Relaxed structures: C2/m TiO(20-1) on Fm-3m SrS(100)

2 cells of TiO(20-1) on 3 of SrS(100), with [010] along [011]; the film is strained by +3.2% and +1.9% in the plane and −2.0% along its normal. The learned potential PET-MAD placed the film on the substrate, for up to three pairs of terminations. DFT then relaxed up to 6 Å on each side of the interface, with the rest of the substrate held and the rest of the film rigid, and the same atoms of each slab alone.

The interface (30 O, 18 S, 18 Sr and 30 Ti atoms), relaxed in r2SCAN+rVV10:
96
Lattice="4.2603 0 0 0 12.7808 0 0 0 40.96" pbc="T T F"
S 0.004 0.003 6.509
S 0.004 4.264 6.509
S 0.004 8.524 6.509
Sr 2.134 2.133 6.555
Sr 2.134 6.393 6.555
Sr 2.134 10.653 6.555
Sr 0.005 0.004 9.497
S 2.133 2.134 9.512
Sr 0.005 4.264 9.497
S 2.133 6.395 9.512
Sr 0.005 8.524 9.497
S 2.133 10.655 9.512
S 0 0 12.519
Sr 2.13 2.13 12.519
S 0 4.26 12.519
Sr 2.13 6.39 12.519
S 0 8.521 12.519
Sr 2.13 10.651 12.519
Sr 0 0 15.531
S 2.13 2.13 15.531
Sr 0 4.26 15.531
S 2.13 6.39 15.531
Sr 0 8.521 15.531
S 2.13 10.651 15.531
Sr 2.094 6.392 18.506
S 4.254 8.525 18.461
Sr 2.158 10.679 18.492
Sr 2.146 2.108 18.596
S 4.237 4.27 18.62
S 0.036 12.774 18.577
Sr 4.226 8.587 21.363
S 2.265 10.578 21.434
S 1.943 6.518 21.485
S 2.292 2.007 21.568
Sr 4.002 4.441 21.66
Sr 0.215 12.666 21.713
Ti 1.169 7.288 23.978
O 3.035 7.94 24.012
O 0.805 9.591 23.999
Ti 2.818 10.058 23.997
O 2.981 12.06 23.977
Ti 2.792 1.225 24.078
O 0.739 1.357 24.067
O 0.788 5.401 24.081
O 3.003 3.279 24.175
Ti 0.885 3.428 24.41
Ti 2.954 7.644 26.001
O 0.805 7.663 25.989
Ti 0.813 9.814 26.009
Ti 2.931 11.824 26.019
O 2.966 1.224 26.114
Ti 0.819 1.252 26.098
Ti 0.869 5.516 26.095
Ti 2.966 3.404 26.162
O 2.993 5.556 26.209
O 0.802 11.922 26.152
Ti 2.945 9.713 27.934
Ti 0.836 3.325 27.965
O 0.825 1.291 28.12
O 0.835 5.469 28.129
O 2.954 7.702 28.079
O 0.816 9.911 28.089
O 2.95 11.826 28.102
O 2.964 3.542 28.157
Ti 2.967 5.704 28.303
Ti 0.821 12.053 28.275
Ti 0.831 1.327 30.105
O 0.826 3.454 30.056
Ti 0.82 5.601 30.137
Ti 2.961 7.718 30.105
O 2.956 9.844 30.056
Ti 2.95 11.992 30.137
O 2.958 1.351 30.195
Ti 2.958 3.482 30.157
O 0.828 7.741 30.195
Ti 0.828 9.872 30.157
O 0.821 1.287 32.148
O 2.951 7.677 32.148
O 2.95 3.459 32.154
Ti 2.956 5.537 32.205
O 0.825 5.626 32.15
O 0.82 9.849 32.154
Ti 0.826 11.928 32.205
O 2.955 12.016 32.15
Ti 2.954 1.4 32.308
Ti 0.824 7.79 32.308
Ti 0.812 1.389 34.135
Ti 2.946 3.455 34.078
Ti 0.814 5.511 34.101
Ti 2.942 7.779 34.135
Ti 0.815 9.845 34.078
Ti 2.944 11.901 34.101
O 2.949 5.624 34.412
O 0.819 12.015 34.412
O 0.821 3.432 34.455
O 2.951 9.823 34.455

The strained slab of C2/m TiO(20-1) alone (30 O and 30 Ti atoms), relaxed in r2SCAN+rVV10:
60
Lattice="4.2603 0 0 0 12.7808 0 0 0 24" pbc="T T F"
O 0.84 1.36 6.784
O 2.966 3.105 6.81
O 0.837 5.469 6.782
O 2.968 7.751 6.785
O 0.836 9.495 6.81
O 2.967 11.859 6.782
Ti 2.965 1.013 6.882
Ti 0.835 7.403 6.882
Ti 0.837 3.484 6.992
Ti 2.967 9.875 6.991
Ti 0.834 1.215 8.818
Ti 2.966 3.38 8.84
Ti 0.836 5.396 8.815
Ti 2.965 7.605 8.818
Ti 0.836 9.77 8.84
Ti 2.966 11.786 8.815
O 2.964 1.174 8.851
O 2.966 5.5 8.939
O 0.835 7.565 8.851
O 0.836 11.89 8.939
Ti 0.836 3.276 10.708
Ti 2.966 9.667 10.708
O 0.837 1.254 10.862
O 2.966 3.481 10.881
O 0.836 5.393 10.88
O 2.967 7.644 10.862
O 0.836 9.871 10.881
O 2.966 11.783 10.88
Ti 2.966 5.633 11.052
Ti 0.836 12.024 11.052
O 0.837 3.394 12.815
O 2.967 9.784 12.815
Ti 0.842 1.267 12.864
Ti 2.969 3.422 12.916
Ti 0.831 5.541 12.896
Ti 2.972 7.657 12.864
Ti 0.839 9.812 12.916
Ti 2.961 11.932 12.896
O 2.969 1.291 12.954
O 0.839 7.681 12.954
O 0.832 1.227 14.907
O 2.961 3.399 14.914
O 0.836 5.566 14.909
O 2.962 7.617 14.907
O 0.831 9.789 14.914
O 2.966 11.956 14.909
Ti 2.967 5.477 14.964
Ti 0.837 11.868 14.964
Ti 2.965 1.34 15.067
Ti 0.835 7.73 15.067
Ti 2.957 3.395 16.837
Ti 0.826 9.785 16.837
Ti 0.823 1.329 16.894
Ti 0.825 5.451 16.861
Ti 2.953 7.719 16.894
Ti 2.955 11.841 16.861
O 0.832 3.372 17.214
O 2.96 5.564 17.171
O 2.962 9.762 17.214
O 0.83 11.954 17.171

The interface (30 O, 18 S, 18 Sr and 30 Ti atoms), relaxed in r2SCAN+rVV10:
96
Lattice="4.2603 0 0 0 12.7808 0 0 0 43.2" pbc="T T F"
S 0.004 0.003 7.538
S 0.004 4.264 7.538
S 0.004 8.524 7.538
Sr 2.134 2.133 7.584
Sr 2.134 6.393 7.584
Sr 2.134 10.653 7.584
Sr 0.005 0.004 10.525
S 2.133 2.134 10.541
Sr 0.005 4.264 10.525
S 2.133 6.395 10.541
Sr 0.005 8.524 10.525
S 2.133 10.655 10.541
S 0 0 13.548
Sr 2.13 2.13 13.548
S 0 4.26 13.548
Sr 2.13 6.39 13.548
S 0 8.521 13.548
Sr 2.13 10.651 13.548
Sr 0 0 16.56
S 2.13 2.13 16.56
Sr 0 4.26 16.56
S 2.13 6.39 16.56
Sr 0 8.521 16.56
S 2.13 10.651 16.56
S 0.001 8.516 19.542
S 0.001 0.001 19.585
Sr 2.131 2.122 19.603
S 0.001 4.262 19.569
Sr 2.131 6.388 19.569
Sr 2.131 10.66 19.586
Sr 0 4.295 22.5
Sr 0.001 8.484 22.46
S 2.132 2.169 22.62
S 2.131 6.411 22.59
S 2.132 10.621 22.589
Sr 0.002 12.758 22.564
O 0.006 10.867 25.209
O 0.005 2.139 25.323
O 2.137 4.345 25.286
Ti 2.136 2.108 25.416
Ti 2.134 6.408 25.419
O 2.136 8.71 25.436
Ti 2.137 10.889 25.394
Ti 0.006 0.059 25.675
Ti 0.007 4.27 25.704
Ti 0.006 8.812 25.655
Ti 0.007 6.458 27.336
Ti 2.136 0 27.376
O 2.137 2.169 27.478
Ti 0.007 2.318 27.492
O 2.137 6.598 27.462
O 0.007 8.623 27.542
O 2.137 10.773 27.458
O 0.006 0.21 27.603
O 0.006 4.382 27.563
Ti 2.138 8.738 27.553
O 2.137 0.148 29.484
Ti 2.136 2.302 29.507
Ti 0.007 4.379 29.537
O 0.007 6.527 29.461
Ti 2.137 6.57 29.541
Ti 0.008 8.678 29.53
Ti 2.138 10.794 29.502
Ti 0.007 0.187 29.599
O 2.137 4.438 29.591
O 0.007 10.838 29.596
Ti 0.008 2.247 31.384
Ti 2.138 8.637 31.384
O 0.005 0.181 31.55
O 2.136 2.369 31.537
O 0.007 4.391 31.543
O 2.135 6.572 31.55
O 0.006 8.76 31.537
O 2.137 10.781 31.543
Ti 2.138 4.509 31.698
Ti 0.008 10.9 31.698
O 0.005 2.283 33.491
O 2.135 8.674 33.491
Ti 0.008 0.176 33.578
O 2.137 0.198 33.59
Ti 2.136 2.358 33.585
Ti 0.006 4.382 33.592
O 0.007 6.588 33.59
Ti 2.138 6.566 33.578
Ti 0.005 8.749 33.585
Ti 2.136 10.773 33.592
Ti 2.133 4.304 35.447
Ti 0.003 10.695 35.447
Ti 2.136 0.357 35.537
Ti 0.006 6.747 35.537
O 0.002 0.042 35.627
O 2.135 2.288 35.619
O 0.006 4.637 35.609
O 2.132 6.432 35.627
O 0.005 8.678 35.619
O 2.136 11.027 35.609

The strained slab of C2/m TiO(20-1) alone (30 O and 30 Ti atoms), relaxed in r2SCAN+rVV10:
60
Lattice="4.2603 0 0 0 12.7808 0 0 0 24" pbc="T T F"
O 2.143 4.355 6.806
O 0.012 10.746 6.806
O 0.012 2.14 6.858
O 2.142 8.53 6.858
Ti 0.012 0.012 7.162
Ti 2.142 2.221 7.156
Ti 0.011 4.3 7.193
Ti 2.142 6.403 7.162
Ti 0.012 8.611 7.156
Ti 2.142 10.691 7.193
Ti 2.142 -0.001 8.939
Ti 0.012 6.39 8.939
Ti 0.012 2.286 9.028
Ti 2.142 8.676 9.029
O 0.012 0.155 9.129
O 2.142 2.172 9.1
O 0.012 4.339 9.109
O 2.142 6.546 9.129
O 0.012 8.563 9.1
O 2.142 10.73 9.109
Ti 0.012 0.139 11.149
O 2.143 0.104 11.056
Ti 2.143 2.255 11.107
Ti 0.013 4.345 11.102
O 0.012 6.494 11.056
Ti 2.142 6.529 11.149
Ti 0.013 8.646 11.107
Ti 2.143 10.735 11.102
O 2.143 4.396 11.178
O 0.013 10.787 11.178
Ti 0.014 2.195 12.968
Ti 2.144 8.585 12.968
O 0.011 0.129 13.134
O 2.142 2.317 13.121
O 0.013 4.338 13.127
O 2.141 6.519 13.134
O 0.012 8.707 13.121
O 2.144 10.729 13.127
Ti 2.144 4.457 13.282
Ti 0.014 10.847 13.282
O 0.011 2.231 15.075
O 2.142 8.621 15.075
Ti 0.014 0.123 15.162
O 2.143 0.145 15.174
Ti 2.142 2.306 15.169
Ti 0.012 4.33 15.176
O 0.013 6.535 15.174
Ti 2.144 6.514 15.162
Ti 0.012 8.696 15.169
Ti 2.142 10.72 15.176
Ti 2.139 4.252 17.031
Ti 0.009 10.642 17.031
Ti 2.143 0.305 17.121
Ti 0.013 6.695 17.121
O 2.141 2.235 17.203
O 0.013 4.584 17.193
O 2.139 6.379 17.212
O 0.011 8.625 17.203
O 2.143 10.975 17.193
O 0.009 12.77 17.212
